Relaxed crystal structures

Fe14AlSi (P4/mmm), relaxed in r2SCAN:
{"group": "P4/mmm", "cell": {"a": 5.747, "c": 5.677}, "sites": [["Fe", "1a", 0, 0, 0], ["Fe", "1c", 0.5, 0.5, 0], ["Fe", "2e", 0, 0.5, 0.5], ["Fe", "2f", 0, 0.5, 0], ["Fe", "8r", 0.2523, 0.2523, 0.2458], ["Al", "1b", 0, 0, 0.5], ["Si", "1d", 0.5, 0.5, 0.5]]}

Ti3Co4Ga (R-3m), relaxed in PBEsol:
{"group": "R-3m", "cell": {"a": 4.112, "c": 20.299}, "sites": [["Ti", "3a", 0, 0, 0], ["Ti", "6c", 0, 0, 0.2459], ["Co", "6c", 0, 0, 0.122], ["Co", "6c", 0, 0, 0.373], ["Ga", "3b", 0, 0, 0.5]]}

ZrFe6Ga6 (Immm), relaxed in r2SCAN:
{"group": "Immm", "cell": {"a": 4.984, "b": 8.472, "c": 8.575}, "sites": [["Zr", "2a", 0, 0, 0], ["Fe", "4h", 0, 0.258, 0.5], ["Fe", "8k", 0.25, 0.25, 0.25], ["Ga", "4g", 0, 0.3308, 0], ["Ga", "4i", 0, 0, 0.3426], ["Ga", "4j", 0.5, 0, 0.1803]]}
